Relaxed point defects in Ga10Sn2O19 (Cmc21)

Each is one defect in a periodic cell, named by the atoms that it adds and removes. Nearby atoms may have rearranged, and its site needn't be the most stable one. Unless it was free, the lattice is the bulk crystal's, which may come from another functional.

Sn in place of one O atom (Ga40O75Sn9, charge +6), loosely relaxed in r2SCAN:
124
Lattice="6.1717 0 8.0951 -6.1717 0 8.0951 3.0859 -15.9711 0" pbc="T T T"
O 0.003 -0.887 0.911
O 3.302 -13.695 1.06
Ga 1.457 -10.03 1.588
O 3.074 -11.209 1.925
O -0.23 -2.698 2.615
Ga 3.122 -12.88 2.771
Ga 2.755 -4.59 2.913
O 1.725 -0.648 2.887
O -1.734 -0.535 2.851
Sn 3.059 -7.873 3.131
O 1.476 -9.028 3.298
Ga -0.004 -0.896 3.29
O 4.679 -13.284 3.604
O 1.631 -13.293 3.727
O -1.602 -5.012 3.974
O 1.341 -4.624 4.115
Ga 3.114 -0.712 4.092
Ga -2.954 -0.858 4.21
Ga -0.028 -8.804 4.289
Sn -0.386 -3.505 4.454
O 6.289 -14.986 4.72
O 2.957 -6.958 4.874
O 0.037 -15.195 5.012
O -2.457 -2.471 5.048
O 0.044 -1.542 5.162
O -0.08 -7.145 5.256
Ga 4.882 -13.837 5.419
Ga 1.439 -13.921 5.531
Ga -1.749 -6.022 5.637
Ga 4.465 -5.917 5.581
Ga 1.509 -5.839 5.61
O 2.73 -1.694 5.686
O 6.133 -9.653 5.924
O 3.175 -13.021 6.025
O 0.042 -9.646 5.96
O 6.288 -12.84 6.107
O -0.021 -12.93 6.2
O -0.138 -4.714 6.248
O 3.035 -4.862 6.342
O -3.176 -4.959 6.367
Ga -3.015 -3.157 6.689
Ga 3.137 -3.13 6.803
Sn 1.08 -0.991 6.802
Ga -0.004 -11.268 6.885
Ga 6.238 -11.241 6.895
O 4.664 -15.066 6.956
O -1.61 -15.096 7.099
O 1.7 -15.066 7.086
O 7.724 -15.105 7.096
Sn -0.045 -8.075 7.241
Sn 6.084 -8.086 7.193
O 4.487 -6.932 7.267
O -1.641 -6.9 7.413
O 1.465 -6.772 7.4
O -4.595 -2.761 7.597
O 1.448 -2.831 7.712
O 4.665 -2.878 7.787
Ga -0.013 -15.213 7.886
Sn 3.188 -12.183 7.87
Sn -3.099 -12.11 7.917
O 1.555 -11.083 7.88
O 4.706 -10.958 7.889
O -1.523 -10.926 7.88
O 7.727 -10.861 7.894
Ga -0.05 -3.922 7.941
O -1.585 -3.005 7.869
Ga -3.123 -15.256 8.112
Ga 6.195 -15.033 8.149
Ga 3.02 -7.107 8.332
Ga -3.211 -7.08 8.358
O -2.974 -0.907 8.64
O 2.872 -0.864 8.651
Ga 2.386 -15.051 8.833
O 0.041 -0.82 8.766
O 0.023 -8.981 8.979
O 6.139 -8.896 8.979
O 6.46 -13.601 9.157
O 3.045 -8.762 9.231
O 3.439 -13.636 9.272
O -3.113 -8.736 9.275
Ga -4.491 -1.808 9.315
O 0.685 -14.285 9.41
Ga 4.502 -1.887 9.44
Ga -1.676 -1.992 9.482
Ga 1.463 -10.16 9.653
Ga -1.452 -10.113 9.675
Ga 4.732 -10.057 9.681
Ga 1.604 -1.913 9.659
O 0.031 -3.289 9.924
O 3.131 -11.167 9.998
O 3.059 -6.257 10.007
O -3.333 -6.214 10.041
O 3.08 -3.089 10.038
O -3.238 -3.026 10.122
O -0.014 -11.282 10.23
O 6.203 -11.069 10.413
Ga 0.138 -13.071 10.765
Ga 6.259 -12.891 10.788
Ga 3.211 -12.732 11.011
Ga 3.123 -4.647 10.97
Sn 3.029 -7.919 11.204
O -1.503 -1.115 11.195
O -1.524 -9.067 11.353
O 1.469 -9.136 11.355
O 4.647 -9.035 11.38
O 1.582 -1.176 11.385
O 1.634 -12.977 11.837
O 4.766 -13.075 11.853
O -1.783 -4.885 11.934
O 1.558 -4.93 11.949
Sn -0.099 -3.885 11.908
Ga 0.01 -0.724 12.226
Ga -0.018 -8.828 12.353
O 3.124 -15.037 12.825
O 2.971 -7.101 12.997
O -0.089 -7.161 13.239
O -0.149 -2.327 13.195
Ga 4.649 -14.051 13.529
Ga 1.63 -14.001 13.535
Ga 1.531 -5.935 13.686
O -0.084 -4.781 14.008
O 3.129 -12.92 14.229
Ga 0.002 -3.143 14.911
O 1.489 -6.919 15.396

Sn in place of one O atom (Ga40O75Sn9, charge -2), loosely relaxed in r2SCAN:
124
Lattice="6.1717 0 8.0951 -6.1717 0 8.0951 3.0859 -15.9711 0" pbc="T T T"
O 0.045 -0.923 0.831
O 3.137 -13.805 1.127
Ga 1.468 -10.101 1.575
Sn 1.262 -5.909 1.608
O 3.034 -11.323 1.906
O 0.034 -3.016 2.228
Ga 3.07 -12.987 2.838
Ga 3.012 -4.545 2.841
Sn 2.824 -7.692 3.166
O -1.522 -0.924 3.151
O 1.582 -0.917 3.204
O 1.559 -9.292 3.385
O 1.519 -13.079 3.741
O 4.634 -13.095 3.727
O -1.549 -4.932 3.923
Sn 0.021 -3.726 4.058
Ga 0.019 -0.667 4.09
Ga 0.011 -8.879 4.239
Ga 3.156 -0.898 4.198
O 1.767 -4.567 4.344
O 6.194 -15.145 4.844
O 3.088 -15.018 4.844
O 0.006 -15.13 4.864
O 3.011 -7.081 5.101
O 0.032 -7.206 5.189
O -2.947 -2.361 5.222
O 3.406 -2.276 5.338
O 0.044 -2.149 5.314
Ga 4.679 -14.087 5.448
Ga 1.516 -14.041 5.46
Ga 4.529 -5.966 5.621
Ga -1.647 -5.892 5.649
O 6.033 -9.812 5.796
Ga 1.634 -5.841 5.766
O -0.091 -9.73 5.918
O 6.163 -12.951 6.045
O 0 -12.897 6.039
O 3.074 -12.884 6.15
O -0.091 -4.741 6.101
O -3.179 -4.974 6.352
O 3.164 -5.018 6.664
Ga -3.089 -3.161 6.822
Ga -0.051 -11.353 6.905
Ga 6.111 -11.394 6.875
Ga 3.145 -3.136 6.88
Ga -0.017 -3.023 7.008
O 7.736 -15.058 7.148
Sn 6.173 -8.256 7.077
O -1.504 -14.984 7.182
O 1.555 -14.981 7.178
O 4.658 -15.048 7.154
Sn -0.04 -8.122 7.154
O -1.637 -7.001 7.268
O 4.684 -6.993 7.33
O 1.487 -6.891 7.426
O 1.578 -2.957 7.848
O 4.604 -10.995 7.887
O 7.615 -11.027 7.878
O 1.463 -10.932 7.907
O 4.698 -2.971 7.89
O -4.598 -2.927 7.866
O -1.588 -2.949 7.89
Sn -3.132 -12.207 7.981
Sn 3.008 -12.182 7.965
O -1.523 -11.044 7.953
Ga -3.059 -15.324 8.07
Ga 3.109 -15.294 8.075
Ga 6.201 -15.156 8.192
Ga 0.023 -15.032 8.238
Ga 3.116 -6.967 8.249
Ga -3.212 -7.208 8.252
O 0.031 -0.954 8.833
O 6.152 -8.982 8.911
O -0.056 -8.917 8.943
O 3.127 -0.884 8.88
O -3.069 -0.756 8.923
O -3.146 -8.97 9.055
O 3.148 -13.749 9.227
O 6.266 -13.673 9.208
O 0.139 -13.491 9.19
O 3.074 -8.713 9.186
Ga 1.607 -1.922 9.546
Ga 4.695 -10.094 9.629
Ga -4.547 -1.858 9.58
Ga 4.652 -1.92 9.559
Ga -1.554 -1.849 9.555
Ga -1.597 -10.004 9.654
Ga 1.387 -10.036 9.661
O 3.16 -6.181 9.939
O 3.021 -11.21 10.004
O 3.116 -3.042 10.168
O 0.025 -3.021 10.261
O -3.018 -2.837 10.335
O 6.128 -11.093 10.368
O -0.089 -10.936 10.518
Ga 6.162 -12.904 10.813
Ga -0.014 -12.795 10.837
Ga 3.07 -12.913 10.932
Ga 3.108 -4.607 10.998
Sn 3.102 -7.851 11.108
O 1.602 -0.918 11.222
O -1.481 -0.837 11.226
O 4.662 -9.055 11.319
O 1.463 -8.953 11.315
O -1.687 -8.897 11.287
O 4.624 -13.072 11.825
O 1.526 -13.04 11.842
O 1.544 -5.031 11.913
O -1.631 -5.003 11.984
Sn -0.044 -3.824 12.043
Ga -0.138 -8.88 12.235
Ga 0.06 -0.697 12.171
Ga 3.118 -0.87 12.301
O 3.166 -6.991 12.838
O 3.114 -15.058 12.96
O -0.119 -7.224 13.178
O 0.149 -2.254 13.302
Ga 1.526 -14.083 13.545
Ga 4.662 -14.048 13.56
Ga 1.607 -6.014 13.614
O 0.007 -4.795 14.076
O 3.079 -12.902 14.245
O 1.743 -7.456 14.907
Ga 0.037 -3.097 15.014

Sn in place of one O atom (Ga40O75Sn9, charge +3, atomic moments summing to 0.7 μB), loosely relaxed in r2SCAN:
124
Lattice="6.1717 0 8.0951 -6.1717 0 8.0951 3.0859 -15.9711 0" pbc="T T T"
O 0.067 -1.09 0.644
O 3.314 -14.024 1.383
Ga 1.289 -10.057 1.586
O 2.864 -11.14 1.69
O 0.009 -3.029 2.181
Sn 3.025 -7.539 3.046
O 1.469 -8.817 3.051
O -1.482 -0.894 3.087
O 1.613 -0.835 3.071
Ga 3.186 -13.724 3.195
Ga 3.061 -3.903 3.645
O 4.769 -13.129 3.838
O 1.619 -13.048 3.824
O -1.642 -5.073 3.853
O 1.564 -4.951 3.928
Sn -0.106 -3.843 3.956
Ga 0.063 -0.771 4.033
Ga 3.154 -0.806 4.099
Ga -0.003 -8.831 4.173
Ga -2.995 -0.921 4.177
O 3.176 -15.014 4.679
O 0.126 -15.195 4.901
O 3.055 -7.041 4.94
O 3.125 -2.49 4.998
O 6.291 -15.226 5.066
O -2.907 -2.463 5.139
O -0.026 -7.204 5.161
O 0.1 -2.242 5.191
Ga -1.353 -14.164 5.489
Ga 1.564 -14.037 5.548
Ga 4.777 -14.06 5.585
Ga -1.625 -5.995 5.569
Ga 1.563 -5.927 5.648
Ga 4.524 -5.878 5.656
O -0.001 -9.733 5.828
O 5.915 -9.674 5.813
O -0.075 -4.753 5.987
O 0.025 -12.907 6.069
O 3.142 -12.966 6.213
O 6.222 -12.914 6.179
O 3.028 -4.912 6.367
O -3.094 -4.998 6.554
Ga 5.92 -11.264 6.784
Ga -3.03 -3.062 6.817
Ga 3.092 -3.112 6.78
Ga -0.062 -11.331 6.895
Ga 0.016 -3.068 6.92
Sn 6.097 -8.103 7.133
O 1.671 -15.036 7.185
O -1.388 -14.932 7.246
Sn -0.065 -8.171 7.158
O -1.658 -7.026 7.241
O 4.746 -15.005 7.26
O 1.498 -6.962 7.317
O 4.545 -6.904 7.345
O 7.886 -14.722 7.413
O 7.551 -10.895 7.722
O -1.673 -10.843 7.714
O -4.55 -3.007 7.836
O 4.609 -2.895 7.764
O 1.587 -2.811 7.759
O 1.433 -10.981 7.923
O -1.515 -2.953 7.851
Sn 2.955 -12.243 8.034
O 4.544 -11.037 7.973
Ga -2.875 -15.413 8.131
Ga -3.126 -6.22 8.058
Ga 3.185 -15.303 8.168
Ga 0.156 -15.105 8.279
Ga 6.261 -15.087 8.303
Ga 3.014 -7.132 8.306
Sn 8.38 -12.701 8.4
O -0.102 -8.992 8.935
O 6.054 -8.962 8.903
O -3.028 -0.858 8.858
O 0.05 -0.936 8.921
O 3.154 -0.799 8.94
O 2.986 -8.792 9.245
O 3.377 -13.768 9.297
O 0.492 -13.643 9.297
O 6.62 -13.461 9.277
Ga -4.522 -1.961 9.516
Ga -1.51 -1.918 9.542
Ga 4.639 -1.942 9.519
Ga -1.556 -10.271 9.591
Ga 1.608 -1.893 9.552
Ga 1.366 -10.063 9.673
Ga 4.568 -10.055 9.667
O -3.11 -6.092 9.83
O 2.973 -6.26 9.958
O 2.98 -11.246 10.067
O 3.109 -3.039 10.128
O -3.03 -2.982 10.209
O 0.064 -3.037 10.258
O -0.095 -11.087 10.42
O 6.065 -10.989 10.517
Ga 0.063 -12.89 10.868
Ga 3.046 -4.633 10.908
Ga 3.117 -12.938 10.968
Ga 6.244 -12.772 10.995
O -1.712 -8.963 11.105
Sn 2.969 -7.852 11.219
O -1.459 -0.854 11.231
O 4.585 -8.99 11.345
O 1.621 -0.893 11.262
O 1.364 -9.01 11.353
O 4.674 -13.105 11.898
O 1.599 -13.02 11.948
O 1.597 -4.974 12.013
O -1.6 -4.924 12.036
Sn 0.04 -3.766 12.07
Ga -0.242 -8.802 12.224
Ga 0.078 -0.63 12.193
O 3.009 -7.051 13.007
O 3.162 -15.03 13.126
O -0.105 -7.18 13.239
O 0.053 -2.178 13.329
Ga 1.578 -14.029 13.604
Ga 1.537 -5.939 13.688
O 0.008 -4.724 14.105
Sn 3.037 -10.647 14.25
O 2.937 -12.709 14.545
Ga 0.045 -3.019 15.048
O 1.531 -6.975 15.356

Sn in place of one O atom (Ga40O75Sn9, charge +5, atomic moments summing to 0.7 μB), loosely relaxed in r2SCAN:
124
Lattice="6.1717 0 8.0951 -6.1717 0 8.0951 3.0859 -15.9711 0" pbc="T T T"
O 0.015 -0.898 0.901
O 3.285 -13.701 1.066
Ga 1.46 -10.023 1.578
O 3.075 -11.212 1.92
O -0.237 -2.7 2.599
Ga 3.12 -12.88 2.775
Ga 2.791 -4.584 2.9
O 1.731 -0.65 2.888
O -1.721 -0.52 2.862
Sn 3.07 -7.861 3.118
O 1.487 -9.025 3.282
Ga 0.002 -0.904 3.291
O 4.673 -13.275 3.615
O 1.625 -13.277 3.728
O -1.622 -5.03 3.914
O 1.351 -4.647 4.049
Ga 3.103 -0.719 4.122
Ga -2.944 -0.859 4.222
Ga -0.024 -8.816 4.269
Sn -0.392 -3.53 4.425
O 6.288 -14.975 4.716
O 2.97 -6.955 4.861
O 0.046 -15.189 5.027
O -2.478 -2.475 5.062
O 0.012 -1.546 5.137
O -0.081 -7.166 5.218
Ga 4.88 -13.858 5.43
Ga 1.439 -13.921 5.532
Ga -1.729 -6.009 5.603
Ga 4.457 -5.889 5.587
Ga 1.498 -5.827 5.573
O 2.693 -1.703 5.703
O 0.044 -9.669 5.936
O 6.131 -9.649 5.921
O 3.176 -13.023 6.024
O 6.279 -12.836 6.106
O -0.154 -4.717 6.141
O -0.022 -12.928 6.195
O 3.015 -4.851 6.334
O -3.15 -4.962 6.376
Ga -2.948 -3.162 6.739
Sn 0.992 -1.035 6.814
O 4.659 -15.107 6.94
Ga -0.003 -11.273 6.883
Ga 6.233 -11.238 6.892
Ga 3.085 -3.126 6.856
O -1.615 -15.085 7.105
O 7.717 -15.098 7.102
O 1.704 -15.046 7.1
Sn -0.038 -8.087 7.21
Sn 6.085 -8.07 7.184
O 4.495 -6.912 7.274
O 1.501 -6.842 7.317
O -1.648 -6.946 7.358
O -4.568 -2.783 7.621
O 1.393 -2.84 7.744
O 4.65 -2.886 7.804
Ga -0.012 -15.23 7.875
Sn 3.186 -12.199 7.873
Sn -3.1 -12.117 7.922
O 1.557 -11.092 7.879
O 4.699 -10.965 7.884
O -1.521 -10.936 7.879
O 7.726 -10.865 7.889
O -1.482 -3.03 7.874
Ga -0.026 -4.17 8.013
Ga -3.129 -15.267 8.114
Ga 6.174 -15.066 8.145
Ga -3.188 -7.076 8.341
Ga 3.011 -7.114 8.315
O -2.936 -0.92 8.63
O 2.884 -0.874 8.692
O 0.038 -0.782 8.776
Ga 2.354 -15.051 8.869
O 0.028 -8.99 8.957
O 6.137 -8.901 8.963
O 6.426 -13.614 9.146
O 3.05 -8.77 9.223
O 3.423 -13.637 9.285
O -3.107 -8.739 9.264
Ga -4.462 -1.806 9.318
O 0.656 -14.272 9.405
Ga -1.613 -2.009 9.491
Ga 4.485 -1.882 9.453
Ga 1.465 -10.159 9.649
Ga -1.449 -10.108 9.667
Ga 4.727 -10.056 9.671
Ga 1.578 -1.914 9.683
O 3.13 -11.168 10
O 3.02 -6.265 9.985
O -3.29 -6.211 10.019
O 0.011 -3.103 10.094
O 3.066 -3.079 10.06
O -3.202 -3.015 10.124
O -0.014 -11.279 10.232
O 6.206 -11.068 10.401
Ga 0.13 -13.069 10.772
Ga 6.256 -12.893 10.776
Ga 3.209 -12.731 11.018
Ga 3.088 -4.652 10.95
Sn 3.029 -7.91 11.197
O -1.52 -1.036 11.203
O -1.516 -9.062 11.344
O 1.468 -9.13 11.347
O 4.644 -9.038 11.366
O 1.601 -1.096 11.39
O 1.629 -12.966 11.841
O 4.77 -13.06 11.855
O -1.766 -4.878 11.951
O 1.547 -4.935 11.963
Sn -0.092 -3.849 11.963
Ga 0.009 -0.707 12.22
Ga -0.015 -8.813 12.35
O 3.125 -15.016 12.829
O 2.971 -7.102 12.992
O -0.084 -7.154 13.249
O -0.14 -2.281 13.242
Ga 1.626 -14 13.538
Ga 4.651 -14.05 13.527
Ga 1.546 -5.917 13.696
O -0.078 -4.762 14.032
O 3.127 -12.909 14.229
Ga 0.007 -3.116 14.945
O 1.495 -6.913 15.401

Sn in place of one O atom (Ga40O75Sn9, charge -1, atomic moments summing to 0.7 μB), loosely relaxed in r2SCAN:
124
Lattice="6.1717 0 8.0951 -6.1717 0 8.0951 3.0859 -15.9711 0" pbc="T T T"
O 0.039 -0.925 0.8
O 3.12 -13.755 1.132
Ga 1.436 -10.118 1.635
O 3.045 -11.235 1.916
Sn 0.653 -6.309 2.06
O 0.046 -3.091 2.125
Ga 3.066 -12.925 2.846
O 1.588 -0.979 3.127
O -1.502 -0.938 3.1
Sn 2.829 -7.875 3.26
O 1.543 -9.44 3.502
O 1.513 -13.036 3.742
O 4.622 -13.03 3.744
O 1.605 -5.035 3.733
O -1.529 -4.954 3.906
Sn 0.057 -3.711 3.985
Ga 0.039 -0.628 4.022
Ga 3.138 -0.84 4.142
Ga -0.007 -8.957 4.338
O 0.011 -15.105 4.829
O 6.176 -15.099 4.798
O 3.089 -14.996 4.806
O 3.066 -7.159 5.144
O 0.009 -7.214 5.22
O -2.921 -2.312 5.155
O 3.286 -2.273 5.218
O 0.113 -2.141 5.233
Ga 1.511 -14.025 5.458
Ga 4.666 -14.042 5.451
Ga 4.534 -5.962 5.608
Ga -1.616 -5.862 5.665
Ga 1.658 -5.91 5.669
O 6.141 -9.754 5.917
O -0.115 -9.702 6.032
O 0.075 -4.695 5.95
O -0.011 -12.883 6.06
O 6.169 -12.919 6.071
O 3.079 -12.88 6.163
O 3.116 -4.896 6.334
O -3.104 -4.889 6.356
Ga -3.067 -3.062 6.765
Ga 3.133 -3.075 6.796
Ga 6.136 -11.372 6.928
Ga 0.039 -2.983 6.941
Ga -0.045 -11.355 6.962
O 4.652 -15.041 7.133
O 7.731 -15.05 7.136
O -1.511 -15 7.174
O 1.548 -14.999 7.158
Sn 6.214 -8.158 7.163
Sn -0.054 -8.064 7.243
O 1.535 -6.872 7.42
O 4.65 -6.937 7.377
O -1.596 -6.834 7.394
O -1.538 -2.964 7.805
O 1.605 -2.963 7.819
O 4.674 -2.957 7.816
O -4.609 -2.905 7.765
O 7.644 -10.953 7.922
O 1.472 -10.939 7.946
O 4.615 -10.941 7.909
Sn -3.121 -12.171 7.978
Sn 3.037 -12.167 7.979
O -1.533 -10.98 7.983
Ga -3.069 -15.299 8.075
Ga 3.104 -15.303 8.061
Ga 0.022 -15.087 8.224
Ga 6.191 -15.145 8.175
Ga 3.102 -7.108 8.329
Ga -3.109 -6.842 8.527
O 0.031 -0.975 8.793
O 3.123 -0.879 8.848
O -3.062 -0.84 8.87
O -0.031 -8.882 9.028
O 6.177 -8.892 9.018
O 3.142 -13.761 9.215
O 6.257 -13.664 9.198
O 0.105 -13.576 9.219
O -3.109 -8.713 9.227
O 3.081 -8.769 9.273
Ga -4.562 -1.923 9.503
Ga -1.549 -1.917 9.502
Ga 1.611 -1.926 9.509
Ga 4.642 -1.921 9.503
Ga 1.413 -10.058 9.713
Ga 4.662 -10.083 9.68
Ga -1.557 -9.979 9.707
O 3.036 -11.237 10.026
O 3.13 -6.238 9.997
O -3.043 -3.061 10.14
O 3.125 -3.054 10.132
O 0.02 -3.061 10.205
O 6.094 -11.104 10.355
O -0.069 -10.976 10.5
Ga -2.964 -4.82 10.546
Ga 6.15 -12.918 10.813
Ga -0.015 -12.828 10.842
Ga 3.067 -12.945 10.932
Ga 3.113 -4.602 10.995
O -1.509 -0.897 11.166
O 1.591 -0.906 11.175
Sn 3.09 -7.845 11.25
O 4.651 -9.072 11.401
O -1.642 -8.98 11.407
O 1.485 -9.001 11.389
O 4.621 -13.077 11.829
O -1.596 -5.149 11.838
O 1.527 -13.032 11.85
O 1.578 -5.019 11.958
Sn -0.064 -3.866 11.984
Ga 0.037 -0.694 12.117
Ga 3.123 -0.83 12.23
Ga -0.085 -8.887 12.335
O 3.1 -15.061 12.932
O 3.12 -7.042 13.039
O 0.093 -2.263 13.22
O -0.008 -7.233 13.299
Ga 1.524 -14.062 13.545
Ga 4.659 -14.052 13.556
Ga 1.628 -5.916 13.72
O -0.035 -4.764 14.024
O 3.08 -12.898 14.256
Ga 0.015 -3.058 14.941
O 1.624 -6.978 15.379

Sn in place of one Ga atom (Ga39O76Sn9, charge +1), loosely relaxed in r2SCAN:
124
Lattice="6.1717 0 8.0951 -6.1717 0 8.0951 3.0859 -15.9711 0" pbc="T T T"
O -0.018 -0.912 0.782
O 3.095 -13.746 1.119
Ga 1.46 -10.083 1.613
O 3.079 -11.226 1.947
O -0.007 -3.098 2.067
Ga 3.081 -12.935 2.838
Ga 3.083 -4.637 2.905
O -1.546 -0.961 3.103
O 1.553 -0.992 3.124
Sn 3.085 -7.854 3.155
O 1.513 -9.03 3.304
O 1.532 -13.084 3.738
O 4.634 -13.074 3.731
O -1.579 -5.028 3.877
O 1.566 -5.023 3.886
Sn -0.009 -3.808 3.886
Ga -0.004 -0.67 4.019
Ga 3.047 -0.859 4.236
Ga -0.008 -8.891 4.292
O -0.006 -15.142 4.829
O 3.092 -15.057 4.845
O 6.171 -15.113 4.824
O 3.094 -7.046 4.94
O -3.09 -2.432 5.068
O -0.002 -2.243 5.14
O -0.002 -7.227 5.224
O 3.083 -2.41 5.15
Ga 1.513 -14.078 5.449
Ga 4.661 -14.045 5.45
Ga -1.616 -5.921 5.645
Ga 1.616 -5.918 5.648
Ga 4.554 -5.898 5.666
O -0.021 -9.75 5.949
O 6.17 -12.893 6.046
O 6.176 -9.729 5.956
O 0 -4.769 5.984
O 0.01 -12.928 6.076
O 3.079 -12.918 6.177
O -3.082 -4.958 6.417
O 3.074 -4.952 6.431
Ga -3.113 -3.116 6.709
Ga 0.031 -3.066 6.828
Ga 3.083 -3.11 6.796
Ga -0.009 -11.382 6.943
Ga 6.17 -11.367 6.941
O 1.528 -15.08 7.144
O -1.539 -15.022 7.145
O 4.666 -15.038 7.134
O 7.708 -15.012 7.143
Sn -0.005 -8.155 7.199
Sn 6.172 -8.14 7.209
O -1.571 -6.96 7.339
O 1.57 -6.972 7.33
O 4.602 -6.949 7.347
O -1.549 -2.868 7.694
O -4.601 -2.859 7.767
O 1.538 -2.868 7.787
O 4.612 -2.907 7.796
O -1.512 -10.959 7.947
O 1.501 -10.925 7.931
O 4.662 -10.929 7.936
O 7.677 -10.947 7.942
Ga 3.108 -15.234 8.031
Sn -3.094 -12.169 7.967
Sn 3.08 -12.132 7.966
Ga -3.09 -15.286 8.062
Ga 6.185 -15.074 8.205
Ga -0.011 -15.033 8.182
Ga -3.079 -7.12 8.342
Ga 3.081 -7.101 8.335
O -3.143 -0.774 8.916
O 0.056 -0.846 8.912
O 3.101 -0.808 8.891
O -0.015 -8.905 9.01
O 6.173 -8.903 9.014
O 3.09 -13.721 9.2
O 0.028 -13.53 9.166
O 6.175 -13.542 9.163
O -3.088 -8.766 9.284
O 3.081 -8.75 9.276
Ga -4.665 -1.909 9.504
Sn -1.566 -1.905 9.507
Ga 1.625 -1.88 9.501
Ga 4.592 -1.9 9.497
Ga -1.468 -10.088 9.713
Ga 1.457 -10.063 9.706
Ga 4.703 -10.067 9.71
O 3.08 -11.209 10.036
O -3.063 -6.249 10.002
O 3.07 -6.23 9.99
O -3.132 -3.113 10.074
O 3.086 -3.067 10.083
O 0.012 -3.106 10.209
O 0.002 -11.021 10.486
O 6.165 -11.022 10.487
Ga 0.002 -12.871 10.832
Ga 6.174 -12.876 10.824
Ga 3.089 -12.921 10.929
Ga 3.083 -4.599 10.974
Sn 3.081 -7.83 11.237
O 1.542 -0.982 11.22
O -1.552 -0.955 11.301
O -1.519 -9.033 11.403
O 1.506 -9.005 11.388
O 4.65 -9.013 11.39
O 1.539 -13.069 11.826
O 4.64 -13.07 11.827
O -1.572 -4.984 12.002
O 1.581 -5.018 11.987
Sn 0.023 -3.796 12.058
Ga 3.094 -0.869 12.246
Ga 0.033 -0.663 12.185
Ga -0.002 -8.873 12.393
O 3.089 -15.027 12.938
O 3.084 -7.067 13.045
O -0.001 -7.207 13.328
O 0.009 -2.221 13.296
Ga 1.516 -14.036 13.548
Ga 4.661 -14.045 13.544
Ga 1.62 -5.921 13.751
O 0.01 -4.748 14.101
O 3.088 -12.874 14.242
Ga -0.004 -3.044 15.011
O 1.577 -6.959 15.444

Sn in place of one Ga atom (Ga39O76Sn9, charge -1), loosely relaxed in r2SCAN:
124
Lattice="6.1717 0 8.0951 -6.1717 0 8.0951 3.0859 -15.9711 0" pbc="T T T"
O -0.006 -0.885 0.821
O 3.097 -13.706 1.091
Ga 1.47 -10.01 1.591
O 3.083 -11.18 1.914
O -0.023 -3.082 2.069
Ga 3.093 -12.89 2.809
O -1.561 -1.019 3.136
O 1.538 -0.949 3.101
Sn 3.085 -7.756 3.18
O 1.541 -9.008 3.282
Ga 3.088 -4.248 3.282
O 1.551 -13.121 3.709
O 4.635 -13.144 3.706
O -1.608 -5.007 3.902
Sn -0.06 -3.766 3.907
O 1.53 -4.943 3.974
Ga -0.01 -0.673 4.017
Ga 3.089 -0.907 4.107
Ga 0.019 -8.902 4.265
O 0.007 -15.181 4.84
O 6.174 -15.22 4.872
O 3.087 -15.079 4.865
O 3.093 -2.593 4.898
O 3.081 -7.053 5.025
O 0.034 -7.226 5.175
O -3.082 -2.474 5.15
O 0.009 -2.208 5.176
Ga 1.522 -14.082 5.443
Ga 4.658 -14.097 5.448
Ga -1.568 -5.948 5.623
Ga 1.601 -5.904 5.689
Ga 4.564 -5.908 5.685
O 0.081 -9.795 5.909
O 6.077 -9.804 5.907
O 6.17 -12.95 6.033
O 0.008 -12.939 6.034
O -0.034 -4.747 6.021
O 3.091 -12.907 6.146
O 3.087 -4.929 6.427
O -3.091 -5.046 6.574
Ga 3.09 -3.095 6.673
Ga -3.086 -3.14 6.811
Ga 0.01 -11.409 6.929
Ga 6.155 -11.419 6.933
Ga -0.001 -3.043 6.881
O -1.536 -15.041 7.137
O 1.54 -15.033 7.148
O 7.712 -15.043 7.147
O 4.642 -15.035 7.16
Sn 0.065 -8.212 7.188
Sn 6.098 -8.219 7.187
O -1.434 -6.949 7.3
O 1.569 -6.933 7.375
O 4.597 -6.936 7.371
O 1.585 -2.789 7.69
O 4.594 -2.773 7.69
O -4.624 -2.882 7.79
O -1.548 -2.907 7.792
Sn -3.091 -12.129 7.93
O 1.505 -10.99 7.95
O -1.502 -10.927 7.906
O 7.668 -10.922 7.904
Sn 3.079 -12.21 7.975
O 4.664 -11.002 7.957
Ga -3.081 -15.273 8.074
Ga 3.087 -15.316 8.062
Ga 0.001 -15.09 8.186
Ga 6.178 -15.083 8.203
Sn -3.091 -6.642 8.347
Ga 3.084 -7.144 8.356
O 0.004 -0.93 8.891
O -3.082 -0.813 8.877
O 3.082 -0.791 8.938
O 0.034 -8.917 9.031
O 6.127 -8.916 9.033
O 0.014 -13.548 9.134
O 6.191 -13.532 9.138
O 3.093 -13.79 9.226
O 3.081 -8.804 9.281
O -3.09 -8.609 9.261
Ga -4.604 -1.886 9.49
Ga -1.571 -1.908 9.488
Ga 1.582 -1.912 9.483
Ga 4.589 -1.892 9.481
Ga 1.462 -10.11 9.723
Ga 4.701 -10.111 9.725
Ga -1.479 -10.013 9.686
O 3.08 -11.272 10.048
O 3.082 -6.274 10.011
O 3.089 -3.095 10.035
O -3.09 -3.023 10.085
O -3.082 -6.017 10.246
O 0.026 -3.101 10.168
O -0.038 -11.036 10.473
O 6.204 -11.029 10.48
Ga -0.012 -12.878 10.795
Ga 6.19 -12.871 10.806
Ga 3.084 -12.982 10.945
Ga 3.086 -4.626 10.933
O -1.533 -0.954 11.19
O 1.561 -1.025 11.228
Sn 3.081 -7.877 11.279
O 1.527 -9.094 11.43
O 4.634 -9.092 11.431
O -1.551 -9.018 11.38
O 1.511 -13.124 11.811
O 4.658 -13.106 11.812
O 1.612 -5.004 12.003
Sn 0.058 -3.768 12.01
O -1.528 -4.947 12.068
Ga 0.011 -0.671 12.111
Ga 3.086 -0.924 12.288
Ga -0.03 -8.905 12.361
O 3.093 -15.037 12.893
O 3.085 -7.057 13.076
O -0.043 -7.226 13.267
O -0.002 -2.2 13.272
Ga 1.512 -14.088 13.542
Ga 4.672 -14.077 13.537
Ga 1.565 -5.951 13.717
O 0.031 -4.744 14.118
O 3.087 -12.902 14.227
Ga 0.005 -3.04 14.976
O 1.427 -6.955 15.391
